Relaxed structures from a DFT study of the intrinsic stacking fault on (111) in a random zinc-blende Cd0.75Zn0.25Te alloy

They can include metastable forms and reference structures, such as a clean host or a free molecule. Learned potentials proposed many of the starting structures, and made any amorphous part.

The alloy (54 Cd, 72 Te and 18 Zn atoms), relaxed in r2SCAN:
144
Lattice="13.6692 -7.8919 0 0 15.7838 0 0 -2.6306 22.3427" pbc="T T T"
Cd 11.395 -6.518 0.435
Zn 9.21 -2.566 0.43
Cd 6.909 1.249 0.415
Cd 2.229 1.352 0.44
Cd 13.657 5.191 0.447
Cd 4.626 -2.678 0.47
Zn 13.58 -2.561 0.535
Zn 11.4 1.227 0.497
Cd 9.117 5.201 0.494
Cd 4.469 5.268 0.462
Cd 2.233 9.263 0.468
Cd 6.861 9.29 0.464
Te 9.249 -2.553 3.117
Te 13.554 -2.529 3.21
Te 6.862 1.285 3.238
Te 11.516 1.256 3.187
Te 11.358 -6.585 3.253
Te 4.593 -2.782 3.311
Te 2.246 1.279 3.257
Te 13.642 5.116 3.281
Te 9.059 5.237 3.312
Te 4.509 5.284 3.283
Te 6.69 9.309 3.298
Te 2.267 9.369 3.309
Zn 11.375 -1.258 4.102
Zn 13.663 2.596 4.127
Cd 9.068 -5.199 4.176
Cd 13.639 -5.202 4.17
Cd 2.281 -1.398 4.179
Cd 6.898 -1.369 4.175
Cd 4.557 2.609 4.188
Cd 9.199 2.553 4.205
Cd 11.381 6.547 4.213
Cd 2.216 6.669 4.176
Zn 4.498 10.508 4.227
Cd 6.79 6.643 4.261
Te 11.262 -1.253 6.805
Te 13.648 2.649 6.792
Te 4.526 10.401 6.897
Te 9.072 -5.381 7.011
Te 13.661 -5.239 6.993
Te 2.294 -1.309 7
Te 6.971 -1.305 7.007
Te 9.134 2.51 7.035
Te 4.59 2.609 7.009
Te 11.226 6.638 7.035
Te 2.376 6.655 7.005
Te 6.819 6.676 7.1
Cd 13.617 0.006 7.805
Cd 13.616 -7.916 7.938
Cd 6.781 -3.987 7.908
Cd 11.331 -3.898 7.852
Zn 9.129 -0.008 7.876
Cd 2.304 3.981 7.917
Cd 11.406 3.954 7.917
Zn 4.57 7.912 7.865
Zn 9.049 7.901 7.912
Cd 2.265 11.803 7.907
Cd 4.63 -0.044 7.991
Cd 6.876 3.961 7.96
Te 4.516 7.89 10.528
Te 13.642 0.035 10.64
Te 9.041 0.074 10.564
Te 9.088 7.879 10.572
Te 6.639 -3.879 10.734
Te 11.333 -3.944 10.681
Te 2.276 3.892 10.734
Te 11.588 4.02 10.744
Te 0.014 -0.153 10.766
Te 4.677 -0.094 10.828
Te 6.876 3.791 10.788
Te 2.271 11.998 10.761
Cd 11.391 -6.622 11.626
Cd 9.014 -2.579 11.566
Cd 13.645 -2.615 11.616
Zn 6.862 1.241 11.593
Cd 11.348 1.348 11.642
Cd 9.187 5.237 11.621
Cd 4.586 5.263 11.613
Cd 6.792 9.207 11.562
Cd 2.279 9.283 11.587
Zn 4.495 -2.625 11.689
Cd 2.308 1.225 11.672
Zn 0.061 13.152 11.737
Te 6.826 1.259 14.272
Te 4.432 -2.732 14.369
Te 9.098 -2.633 14.393
Te 13.655 -2.558 14.441
Te 4.565 5.315 14.448
Te 6.889 9.184 14.392
Te 2.302 9.349 14.427
Te 0.021 13.137 14.444
Te 11.523 -6.659 14.467
Te 2.139 1.23 14.496
Te 11.388 1.454 14.48
Te 9.283 5.21 14.461
Zn 13.661 -7.992 15.338
Cd 4.522 -0.055 15.305
Cd 6.891 3.916 15.272
Zn 11.475 3.973 15.327
Zn 2.233 11.851 15.309
Cd 6.806 -3.954 15.397
Cd 11.392 -3.97 15.369
Cd 9.117 0.008 15.395
Cd 2.259 3.932 15.354
Cd 9.171 7.874 15.417
Cd 0.027 7.99 15.406
Cd 4.57 7.978 15.453
Te 13.613 -7.916 18.012
Te 11.38 3.9 18.002
Te 2.312 11.723 17.996
Te 4.527 -0.042 18.143
Te 6.822 3.921 18.106
Te 11.314 -3.857 18.202
Te 9.133 -0.173 18.226
Te 2.276 3.983 18.182
Te 0.185 7.969 18.234
Te 8.996 7.97 18.241
Te 6.989 -3.984 18.252
Te 4.637 8.097 18.292
Cd 9.119 5.26 19.046
Zn 2.36 9.268 19.048
Cd 0.028 13.094 18.979
Cd 11.375 -6.538 19.109
Cd 4.581 -2.717 19.054
Cd 2.214 1.305 19.085
Cd 6.847 1.268 19.076
Cd 11.427 1.269 19.094
Cd 4.581 5.36 19.072
Zn 9.144 -2.675 19.159
Cd 13.654 -2.592 19.17
Zn 6.881 9.298 19.159
Te 2.317 9.245 21.713
Te 7.035 -6.458 21.828
Te 9.257 -2.689 21.846
Te 13.639 5.219 21.808
Te 4.54 -2.638 21.877
Te 11.376 1.112 21.934
Te 6.783 1.299 21.886
Te 2.062 1.418 21.928
Te 9.122 5.232 21.874
Te 4.552 5.31 21.892
Te 11.417 -6.44 21.95
Te 13.578 -2.675 22.003

The alloy (54 Cd, 72 Te and 18 Zn atoms), relaxed in r2SCAN:
144
Lattice="13.6692 -7.8919 0 0 15.7838 0 2.2782 1.3153 22.3439" pbc="T T T"
Cd 11.407 -6.52 0.433
Zn 9.206 -2.569 0.426
Cd 6.912 1.249 0.41
Cd 2.221 1.346 0.435
Cd 13.661 5.193 0.444
Zn 13.578 -2.554 0.535
Zn 11.401 1.224 0.503
Cd 9.116 5.195 0.492
Cd 4.485 5.271 0.454
Cd 2.228 9.265 0.48
Cd 6.862 9.289 0.474
Cd 4.621 13.092 0.465
Te 9.246 -2.557 3.113
Te 13.552 -2.522 3.209
Te 6.865 1.282 3.232
Te 11.516 1.256 3.192
Te 11.358 9.194 3.249
Te 2.24 1.274 3.252
Te 13.638 5.113 3.28
Te 9.06 5.235 3.313
Te 4.516 5.289 3.275
Te 6.691 9.306 3.308
Te 2.264 9.37 3.319
Te 4.588 12.992 3.306
Zn 11.369 -1.258 4.104
Zn 13.661 2.596 4.139
Cd 13.635 -5.198 4.155
Cd 6.893 -1.375 4.163
Cd 4.555 2.61 4.16
Cd 9.196 2.553 4.207
Cd 11.38 6.546 4.222
Cd 2.221 6.666 4.174
Zn 4.5 10.503 4.237
Cd 9.072 10.583 4.179
Cd 2.278 14.38 4.175
Cd 6.795 6.639 4.273
Te 11.254 -1.244 6.806
Te 13.652 2.652 6.806
Te 4.533 10.398 6.909
Te 13.653 -5.221 6.975
Te 6.963 -1.305 6.995
Te 9.134 2.517 7.038
Te 4.591 2.624 6.981
Te 2.388 6.66 7.004
Te 11.235 6.651 7.046
Te 9.081 10.41 7.015
Te 2.293 14.472 6.994
Te 6.829 6.676 7.113
Cd 13.621 -0.002 7.797
Cd 11.333 -3.883 7.864
Zn 9.11 -0.004 7.872
Cd 2.302 3.981 7.894
Cd 11.406 3.962 7.921
Zn 4.582 7.908 7.884
Zn 9.055 7.911 7.925
Cd 13.63 7.893 7.929
Cd 2.275 11.803 7.919
Cd 6.788 11.801 7.91
Cd 4.623 -0.023 7.955
Cd 6.871 3.956 7.968
Te 4.526 7.876 10.55
Te 13.648 0.005 10.632
Te 9.006 0.077 10.561
Te 9.088 7.895 10.587
Te 11.342 -3.925 10.693
Te 2.263 3.873 10.708
Te 11.582 4.031 10.747
Te 6.651 11.912 10.736
Te 4.663 -0.055 10.79
Te 6.856 3.777 10.796
Te 13.714 7.786 10.758
Te 2.294 12.003 10.772
Cd 9.021 -2.567 11.583
Zn 6.835 1.236 11.635
Cd 11.341 1.333 11.569
Cd 4.555 5.233 11.616
Cd 9.162 5.238 11.601
Cd 6.789 9.22 11.595
Cd 11.403 9.177 11.621
Cd 2.273 9.275 11.572
Cd 13.666 -2.633 11.66
Zn 13.741 5.299 11.675
Zn 4.523 13.216 11.65
Cd 2.33 1.245 11.753
Te 6.734 1.199 14.334
Te 4.564 13.295 14.324
Te 9.159 -2.635 14.41
Te 11.37 1.294 14.394
Te 9.087 5.226 14.434
Te 13.687 5.4 14.356
Te 6.832 9.234 14.431
Te 2.272 9.26 14.406
Te 13.804 -2.714 14.492
Te 4.412 5.181 14.456
Te 11.549 9.141 14.461
Te 2.301 1.299 14.596
Zn 4.545 -0.013 15.302
Cd 6.762 3.865 15.319
Cd 9.159 7.9 15.342
Zn 13.736 7.885 15.335
Cd 2.303 11.93 15.349
Cd 11.44 -3.973 15.405
Cd 9.081 -0.003 15.436
Cd 13.674 -0.019 15.37
Zn 2.28 3.876 15.377
Cd 11.443 3.95 15.359
Cd 4.533 7.864 15.367
Cd 6.817 11.916 15.395
Te 4.606 -0.134 17.99
Te 2.227 3.929 18.043
Te 13.64 7.82 18.009
Te 11.276 -3.873 18.235
Te 13.598 0.09 18.202
Te 11.426 3.766 18.203
Te 6.788 3.89 18.156
Te 4.552 7.926 18.189
Te 9.091 7.88 18.16
Te 2.463 11.915 18.187
Te 6.909 12.041 18.249
Te 9.269 -0.038 18.278
Cd 2.304 1.235 18.948
Cd 9.13 5.196 19.049
Zn 4.638 13.197 19.035
Zn 9.153 -2.553 19.149
Cd 13.647 -2.589 19.114
Cd 6.854 1.217 19.074
Cd 13.712 5.194 19.103
Cd 4.494 5.255 19.114
Cd 11.402 9.209 19.067
Cd 6.842 9.325 19.084
Zn 11.433 1.275 19.161
Cd 2.263 9.259 19.162
Te 4.591 13.182 21.702
Te 9.31 -2.519 21.821
Te 2.249 1.268 21.787
Te 11.539 1.257 21.847
Te 6.817 1.302 21.892
Te 13.658 5.053 21.938
Te 9.067 5.239 21.868
Te 4.345 5.367 21.949
Te 11.404 9.179 21.891
Te 6.826 9.265 21.902
Te 13.696 -2.494 21.954
Te 15.857 1.276 21.998

The alloy (54 Cd, 72 Te and 18 Zn atoms), relaxed in r2SCAN:
144
Lattice="13.6692 -7.8919 0 0 15.7838 0 -2.2782 1.3153 22.3417" pbc="T T T"
Cd 11.402 -6.511 0.439
Zn 9.203 -2.568 0.423
Cd 6.905 1.249 0.415
Cd 2.237 1.343 0.434
Cd -0.012 13.077 0.44
Zn 13.572 -2.555 0.537
Zn 11.399 1.226 0.498
Cd 9.121 5.201 0.493
Cd 4.482 5.272 0.454
Cd 2.223 9.255 0.488
Cd 6.852 9.294 0.465
Cd 4.625 13.097 0.468
Te 9.248 -2.554 3.109
Te 6.862 1.281 3.237
Te 11.518 1.254 3.187
Te -0.115 5.369 3.21
Te 2.251 1.273 3.252
Te 9.062 5.234 3.313
Te 4.516 5.288 3.277
Te 11.364 9.197 3.254
Te 6.689 9.309 3.298
Te 2.266 9.365 3.326
Te -0.026 13 3.277
Te 4.59 12.996 3.31
Zn 11.372 -1.26 4.103
Zn -0.009 10.485 4.14
Cd 9.07 -5.2 4.164
Cd 6.897 -1.376 4.17
Cd 9.2 2.549 4.203
Cd 4.557 2.613 4.178
Cd -0.022 2.693 4.156
Cd 11.385 6.543 4.21
Cd 2.223 6.662 4.186
Zn 4.502 10.505 4.237
Cd 2.278 14.381 4.18
Cd 6.796 6.644 4.265
Te 11.262 -1.251 6.806
Te -0.027 10.542 6.806
Te 4.536 10.406 6.909
Te 2.28 -1.306 7
Te 6.964 -1.31 7.001
Te 9.134 2.503 7.034
Te 4.586 2.627 6.999
Te -0.005 2.675 6.977
Te 11.233 6.642 7.032
Te 2.389 6.662 7.017
Te 9.076 10.407 6.998
Te 6.826 6.687 7.104
Cd 11.328 -3.897 7.846
Cd -0.048 7.892 7.81
Zn 9.121 -0.02 7.875
Cd 2.302 3.988 7.931
Cd 6.882 3.967 7.943
Cd 11.395 3.959 7.924
Zn 4.582 7.92 7.89
Zn 9.061 7.91 7.906
Cd 2.268 11.802 7.906
Cd 6.796 11.797 7.922
Cd -0.059 15.792 7.93
Cd 4.621 -0.029 7.957
Te 9.035 0.049 10.563
Te -0.015 7.903 10.647
Te 4.536 7.895 10.558
Te 9.109 7.895 10.566
Te 11.329 -3.959 10.673
Te 2.266 3.89 10.748
Te 6.677 11.896 10.749
Te 4.675 -0.068 10.792
Te 6.89 3.795 10.768
Te 11.573 4.036 10.75
Te 2.289 12 10.756
Te 0.007 15.69 10.758
Zn 4.529 -2.597 11.628
Cd 9.045 -2.59 11.63
Zn 6.863 1.248 11.565
Cd 11.348 1.342 11.588
Cd 4.593 5.244 11.597
Cd -0.045 5.254 11.643
Cd 9.171 5.265 11.634
Cd 6.825 9.199 11.605
Cd 2.279 9.284 11.598
Zn 0.071 13.199 11.65
Cd 2.322 1.227 11.71
Cd 11.379 9.174 11.704
Te 6.848 1.286 14.242
Te 4.598 -2.651 14.293
Te 0.025 13.301 14.325
Te 11.37 1.372 14.417
Te 4.528 5.227 14.432
Te 6.999 9.131 14.443
Te 2.281 9.238 14.436
Te 9.24 -2.707 14.466
Te 2.17 1.21 14.54
Te -0.156 5.173 14.475
Te 9.128 5.411 14.475
Te 11.397 9.19 14.565
Cd 6.87 3.907 15.34
Cd 4.611 7.899 15.341
Zn -0.051 15.762 15.347
Zn 11.373 -4.024 15.37
Cd 4.596 -0.031 15.379
Cd 9.099 -0.018 15.362
Cd 2.204 3.913 15.379
Cd 11.442 4.038 15.363
Cd -0.03 7.867 15.35
Zn 9.177 7.91 15.377
Cd 6.868 11.814 15.355
Cd 2.28 11.926 15.387
Te 11.329 -3.962 18.038
Te 9.076 7.839 18.039
Te 0.019 15.644 18.026
Te 6.708 -3.868 18.194
Te 4.727 -0.044 18.236
Te 9.031 0.092 18.19
Te 6.857 3.75 18.187
Te 2.225 3.908 18.206
Te 11.578 4.019 18.2
Te -0.008 7.93 18.177
Te 4.534 7.881 18.159
Te 2.355 12.049 18.24
Cd 2.306 1.207 19.039
Cd 11.405 9.143 18.983
Cd 9.074 -2.59 19.099
Zn 4.6 -2.546 19.137
Cd 4.584 5.202 19.062
Cd 9.144 5.189 19.082
Cd -0.084 5.267 19.122
Cd 6.83 9.23 19.071
Cd 2.282 9.33 19.072
Zn 0.08 13.189 19.053
Zn 6.869 1.269 19.165
Cd 11.371 1.359 19.157
Te 0.038 13.174 21.715
Te 4.753 -2.516 21.809
Te 6.976 1.258 21.846
Te 11.361 9.163 21.812
Te 9.134 -2.492 21.942
Te 2.267 1.296 21.868
Te 9.097 5.052 21.923
Te 4.515 5.242 21.879
Te 6.844 9.187 21.893
Te 2.264 9.263 21.892
Te 11.295 1.272 21.993
Te -0.218 5.368 21.955

The alloy (54 Cd, 72 Te and 18 Zn atoms), relaxed in r2SCAN:
144
Lattice="13.6692 -7.8919 0 0 15.7838 0 2.2782 1.3153 22.342" pbc="T T T"
Zn 9.189 -2.569 0.428
Cd 2.219 1.34 0.447
Cd 6.932 1.267 0.423
Cd 11.382 9.259 0.445
Zn 13.569 -2.567 0.53
Zn 11.403 1.224 0.488
Cd 9.132 5.206 0.48
Cd 13.648 5.185 0.46
Cd 4.508 5.266 0.46
Cd 2.213 9.252 0.488
Cd 6.844 9.294 0.463
Cd 4.598 13.091 0.459
Te 9.237 -2.553 3.113
Te 13.548 -2.527 3.204
Te 6.868 1.293 3.243
Te 11.518 1.255 3.178
Te 2.243 1.276 3.267
Te 13.638 5.11 3.293
Te 9.067 5.241 3.299
Te 4.526 5.285 3.28
Te 11.35 9.2 3.262
Te 6.687 9.311 3.298
Te 2.261 9.363 3.323
Te 4.579 12.996 3.302
Zn 11.366 -1.259 4.093
Zn 13.658 2.591 4.142
Cd 13.635 -5.199 4.166
Cd 6.883 -1.37 4.161
Cd 4.556 2.611 4.184
Cd 9.208 2.56 4.198
Cd 11.381 6.548 4.225
Cd 2.221 6.655 4.167
Zn 4.496 10.507 4.231
Cd 9.061 10.589 4.183
Cd 2.277 14.384 4.19
Cd 6.804 6.646 4.262
Te 11.254 -1.253 6.794
Te 13.644 2.644 6.809
Te 4.525 10.408 6.9
Te 13.656 -5.223 6.988
Te 6.954 -1.303 6.993
Te 9.144 2.517 7.027
Te 4.593 2.628 7.007
Te 2.389 6.649 6.997
Te 11.229 6.647 7.048
Te 9.062 10.414 7.02
Te 2.291 14.478 7.011
Te 6.832 6.684 7.101
Cd 13.622 -0.016 7.79
Cd 11.325 -3.893 7.854
Zn 9.113 -0.007 7.851
Cd 2.301 3.981 7.927
Cd 11.407 3.963 7.935
Zn 4.58 7.916 7.859
Zn 9.054 7.914 7.926
Cd 13.618 7.889 7.938
Cd 2.262 11.803 7.917
Cd 6.772 11.809 7.926
Cd 4.625 -0.021 7.983
Cd 6.89 3.967 7.953
Te 9.023 0.072 10.533
Te 4.535 7.899 10.519
Te 13.658 -0.016 10.624
Te 9.095 7.899 10.589
Te 11.327 -3.942 10.683
Te 2.277 3.889 10.745
Te 4.679 -0.043 10.821
Te 6.909 3.804 10.781
Te 11.591 4.028 10.762
Te 13.691 7.779 10.767
Te 6.63 11.925 10.754
Te 2.278 12.001 10.771
Cd 11.355 1.321 11.545
Cd 9.018 -2.566 11.565
Zn 6.875 1.264 11.603
Cd 4.603 5.259 11.564
Cd 9.194 5.261 11.647
Cd 6.798 9.224 11.582
Cd 2.275 9.271 11.557
Cd 13.64 -2.649 11.662
Cd 2.314 1.237 11.728
Zn 13.741 5.297 11.704
Cd 11.395 9.178 11.66
Zn 4.49 13.219 11.665
Te 6.89 1.312 14.279
Te 4.404 13.255 14.333
Te 9.088 -2.617 14.387
Te 11.42 1.261 14.363
Te 4.604 5.261 14.39
Te 13.7 5.378 14.391
Te 2.265 9.184 14.382
Te 6.84 9.241 14.412
Te 13.644 -2.828 14.489
Te 9.308 5.348 14.483
Te 11.499 9.144 14.506
Te 2.177 1.229 14.56
Cd 4.564 2.586 15.297
Cd 13.659 2.686 15.316
Cd 2.258 6.517 15.33
Zn 11.508 6.605 15.328
Cd 4.522 10.597 15.332
Zn 2.24 14.456 15.339
Zn 13.668 -5.345 15.376
Cd 11.395 -1.359 15.422
Cd 6.774 -1.319 15.36
Cd 9.172 2.636 15.358
Cd 6.905 6.583 15.368
Cd 9.171 10.528 15.374
Te 13.699 -5.238 18.04
Te 11.47 6.584 18
Te 2.4 14.342 18.025
Te 4.63 2.619 18.138
Te 6.842 -1.469 18.212
Te 9.242 2.518 18.202
Te 13.53 2.521 18.155
Te 2.261 6.599 18.15
Te 6.856 6.609 18.19
Te 4.509 10.642 18.173
Te 9.138 10.713 18.209
Te 11.262 -1.246 18.256
Cd 2.306 1.238 18.98
Cd 9.191 5.234 19.016
Cd 11.403 9.225 19.032
Zn 4.582 13.149 19.03
Zn 9.117 -2.568 19.132
Cd 13.615 -2.596 19.111
Cd 6.886 1.22 19.104
Zn 11.403 1.27 19.144
Cd 13.717 5.196 19.062
Cd 4.54 5.269 19.142
Cd 2.236 9.242 19.143
Cd 6.838 9.305 19.074
Te 4.566 13.165 21.703
Te 9.291 -2.513 21.81
Te 11.539 1.253 21.838
Te 9.09 5.248 21.844
Te 2.234 17.048 21.822
Te 6.833 1.313 21.922
Te 13.66 5.049 21.907
Te 11.386 9.185 21.865
Te 6.812 9.258 21.899
Te 13.675 -2.501 21.955
Te 15.851 1.261 21.984
Te 4.356 5.367 21.974

The alloy (54 Cd, 72 Te and 18 Zn atoms), relaxed in r2SCAN:
144
Lattice="13.6692 -7.8919 0 0 15.7838 0 -2.2782 1.3153 22.3387" pbc="T T T"
Zn 9.181 -2.567 0.431
Cd 6.909 1.241 0.411
Cd 2.242 1.335 0.45
Cd 4.606 13.106 0.447
Cd 11.39 -6.511 0.45
Zn 13.572 -2.564 0.53
Zn 11.408 1.218 0.499
Cd 9.132 5.197 0.48
Cd 4.489 5.268 0.468
Cd 2.224 9.258 0.477
Cd 6.824 9.323 0.473
Cd 0.004 13.065 0.462
Te 9.232 -2.554 3.115
Te 11.516 1.249 3.187
Te 6.861 1.282 3.232
Te -0.119 5.365 3.204
Te 2.251 1.277 3.268
Te 9.066 5.236 3.304
Te 4.518 5.292 3.286
Te 11.357 9.203 3.269
Te 6.682 9.322 3.305
Te 2.261 9.366 3.316
Te -0.029 12.997 3.294
Te 4.58 12.999 3.29
Zn 11.367 -1.266 4.097
Zn -0.011 10.479 4.144
Cd 9.064 -5.195 4.186
Cd 6.88 -1.373 4.167
Cd 4.562 2.616 4.181
Cd 9.199 2.553 4.194
Cd -0.026 2.695 4.169
Cd 11.381 6.547 4.22
Cd 2.216 6.663 4.174
Zn 4.49 10.513 4.233
Cd 2.278 14.382 4.186
Cd 6.803 6.651 4.256
Te 11.259 -1.258 6.8
Te -0.023 10.531 6.81
Te 4.524 10.408 6.903
Te 2.289 -1.312 7.006
Te 6.958 -1.303 6.997
Te 9.142 2.512 7.024
Te 4.601 2.628 7.002
Te -0.009 2.675 6.993
Te 11.232 6.648 7.045
Te 2.386 6.651 7.004
Te 9.065 10.416 7.023
Te 6.832 6.692 7.096
Cd -0.048 7.878 7.807
Cd 11.326 -3.895 7.872
Zn 9.121 -0.011 7.853
Cd 2.312 3.979 7.926
Cd 6.894 3.976 7.945
Cd 11.406 3.961 7.924
Zn 4.577 7.914 7.865
Zn 9.058 7.915 7.923
Cd 2.262 11.799 7.921
Cd 6.772 11.808 7.927
Cd -0.048 15.785 7.932
Cd 4.621 -0.024 7.969
Te 9.031 0.068 10.535
Te 4.522 7.886 10.527
Te -0.018 7.879 10.642
Te 9.095 7.904 10.586
Te 11.316 -3.944 10.703
Te 2.288 3.88 10.745
Te 4.668 -0.049 10.804
Te 6.907 3.815 10.772
Te 11.59 4.029 10.752
Te 6.62 11.924 10.755
Te 2.273 11.991 10.775
Te 0.027 15.678 10.761
Zn 6.867 1.265 11.55
Cd 9.001 -2.567 11.586
Cd 11.352 1.333 11.571
Cd -0.02 5.233 11.645
Cd 4.603 5.251 11.598
Cd 9.199 5.265 11.637
Cd 6.787 9.219 11.566
Cd 2.273 9.265 11.584
Zn 4.48 -2.565 11.665
Cd 2.319 1.234 11.745
Cd 11.398 9.169 11.67
Zn 0.07 13.196 11.685
Te 6.877 1.317 14.215
Te 4.391 -2.524 14.335
Te 9.053 -2.627 14.411
Te 11.42 1.287 14.392
Te 4.608 5.24 14.428
Te 2.273 9.179 14.413
Te 6.825 9.226 14.393
Te 0.036 13.28 14.368
Te 0.001 5.044 14.47
Te 9.322 5.351 14.474
Te 11.513 9.12 14.518
Te 2.195 1.222 14.58
Cd 9.165 -5.293 15.346
Cd 11.408 -1.377 15.334
Cd 6.743 -1.276 15.348
Cd 4.592 2.557 15.341
Cd 9.124 2.642 15.323
Cd 0.006 10.608 15.322
Cd 4.536 10.61 15.34
Zn 0.01 2.533 15.379
Cd 2.257 6.506 15.366
Cd 6.922 6.576 15.363
Zn 11.524 6.58 15.356
Zn 2.229 14.449 15.364
Te 0.055 2.623 18.044
Te 11.54 6.465 18.041
Te 2.295 14.304 18.066
Te 9.147 -5.226 18.174
Te 11.372 -1.289 18.152
Te 6.695 -1.229 18.2
Te 4.703 2.518 18.19
Te 8.969 2.518 18.157
Te 2.29 6.608 18.189
Te 6.899 6.596 18.184
Te -0.048 10.645 18.164
Te 4.578 10.725 18.182
Cd 2.318 1.204 19.002
Cd 11.45 9.135 19.017
Zn 0.06 13.158 18.998
Cd 9.04 -2.554 19.118
Zn 4.551 -2.55 19.084
Cd 11.351 1.352 19.141
Cd 4.596 5.214 19.059
Cd 9.193 5.187 19.081
Cd -0.022 5.256 19.126
Cd 2.282 9.311 19.06
Cd 6.82 9.266 19.103
Zn 6.846 1.264 19.153
Te 0.033 13.167 21.676
Te 4.731 -2.501 21.772
Te 2.268 1.306 21.84
Te 6.983 1.253 21.841
Te 11.359 9.154 21.848
Te 9.118 5.044 21.924
Te 4.517 5.237 21.88
Te 6.816 9.2 21.925
Te 2.261 9.256 21.887
Te 9.113 -2.487 21.961
Te 11.3 1.263 21.982
Te -0.205 5.357 21.961

The alloy (54 Cd, 72 Te and 18 Zn atoms), relaxed in r2SCAN:
144
Lattice="13.6692 -7.8919 0 0 15.7838 0 0 -2.6306 22.3434" pbc="T T T"
Zn 9.197 -2.571 0.42
Cd 6.912 1.25 0.424
Cd 2.231 1.364 0.449
Cd 11.389 -6.501 0.457
Cd 4.61 -2.669 0.463
Zn 13.575 -2.579 0.511
Zn 11.402 1.209 0.495
Cd 9.126 5.213 0.481
Cd 13.659 5.191 0.458
Cd 4.476 5.254 0.455
Cd 2.219 9.228 0.489
Cd 6.845 9.297 0.465
Te 9.245 -2.559 3.106
Te 13.552 -2.538 3.188
Te 11.522 1.246 3.184
Te 6.868 1.284 3.243
Te 11.354 -6.582 3.27
Te 4.586 -2.783 3.305
Te 2.251 1.28 3.265
Te 13.642 5.111 3.294
Te 9.063 5.238 3.302
Te 4.512 5.277 3.276
Te 6.684 9.309 3.299
Te 2.259 9.357 3.324
Zn 11.374 -1.269 4.091
Zn 13.66 2.591 4.143
Cd 9.059 -5.197 4.182
Cd 13.642 -5.201 4.169
Cd 2.28 -1.398 4.189
Cd 6.895 -1.376 4.167
Cd 4.563 2.608 4.193
Cd 9.208 2.555 4.196
Cd 11.38 6.544 4.22
Cd 2.214 6.651 4.168
Zn 4.493 10.507 4.226
Cd 6.793 6.64 4.252
Te 11.259 -1.253 6.793
Te 13.646 2.649 6.812
Te 4.521 10.408 6.898
Te 9.063 -5.365 7.017
Te 13.666 -5.222 6.99
Te 2.293 -1.303 7.011
Te 6.965 -1.299 6.998
Te 9.143 2.518 7.028
Te 4.599 2.622 7.013
Te 11.23 6.644 7.043
Te 2.384 6.653 6.996
Te 6.83 6.684 7.091
Cd 13.62 -0.009 7.795
Cd 13.616 -7.895 7.936
Cd 6.768 -3.973 7.918
Cd 11.331 -3.893 7.85
Zn 9.123 -0.003 7.86
Cd 2.311 3.986 7.925
Cd 11.406 3.961 7.94
Zn 4.579 7.913 7.852
Zn 9.055 7.915 7.909
Cd 2.265 11.808 7.924
Cd 4.63 -0.03 7.99
Cd 6.891 3.971 7.958
Te 9.031 0.073 10.545
Te 4.531 7.887 10.511
Te 13.651 -0.011 10.63
Te 9.095 7.901 10.569
Te 6.619 -3.858 10.744
Te 11.337 -3.94 10.678
Te 2.293 3.896 10.742
Te 0.012 -0.118 10.764
Te 4.676 -0.062 10.828
Te 6.9 3.805 10.786
Te 11.581 4.019 10.769
Te 2.272 12.001 10.781
Cd 9.015 -2.579 11.544
Cd 6.795 9.223 11.546
Cd 2.279 9.267 11.546
Zn 6.868 1.259 11.593
Cd 11.358 1.32 11.594
Cd 4.607 5.264 11.607
Cd 9.187 5.27 11.635
Cd 11.387 -6.604 11.654
Zn 4.485 -2.581 11.702
Cd 13.654 -2.647 11.654
Cd 2.31 1.239 11.697
Zn 0.058 13.185 11.707
Te 6.874 1.312 14.265
Te 4.398 -2.552 14.377
Te 9.083 -2.647 14.365
Te 11.433 1.27 14.417
Te 4.612 5.283 14.437
Te 2.284 9.179 14.37
Te 6.84 9.25 14.371
Te 0.015 13.273 14.393
Te 11.486 -6.628 14.5
Te 2.172 1.245 14.524
Te 0.006 5.071 14.479
Te 9.295 5.382 14.469
Zn 13.663 -5.341 15.347
Zn 2.22 -1.299 15.312
Cd 6.789 -1.321 15.341
Cd 4.552 2.588 15.294
Cd 9.147 2.668 15.304
Zn 11.496 6.622 15.332
Cd 0.034 10.583 15.337
Cd 9.151 -5.273 15.399
Cd 11.393 -1.396 15.377
Cd 2.259 6.539 15.389
Cd 6.916 6.63 15.4
Cd 4.539 10.556 15.377
Te 13.649 -5.246 18.009
Te 2.332 -1.335 17.988
Te 11.444 6.603 18.006
Te 9.157 2.641 18.138
Te 4.578 2.652 18.135
Te 8.986 -5.193 18.24
Te 6.958 -1.421 18.186
Te 11.251 -1.431 18.203
Te 2.232 6.688 18.217
Te 6.862 6.769 18.229
Te 0.13 10.415 18.179
Te 4.574 10.367 18.227
Cd 2.245 1.308 19.046
Cd 0.046 13.124 19.015
Cd 11.358 -6.537 19.067
Cd 4.582 -2.706 19.05
Zn 9.113 -2.686 19.148
Cd 13.63 -2.642 19.133
Cd 11.427 1.247 19.114
Cd 6.865 1.272 19.065
Cd 4.565 5.331 19.073
Cd 9.144 5.315 19.054
Zn 2.326 9.2 19.079
Zn 6.848 9.275 19.141
Te 2.308 9.208 21.743
Te 7.017 -6.455 21.816
Te 9.251 -2.694 21.842
Te 13.634 5.229 21.845
Te 11.402 -6.44 21.919
Te 4.539 -2.623 21.88
Te 6.796 1.296 21.882
Te 2.068 1.418 21.897
Te 4.544 5.299 21.899
Te 9.12 5.254 21.885
Te 13.572 -2.699 21.976
Te 11.383 1.097 21.951
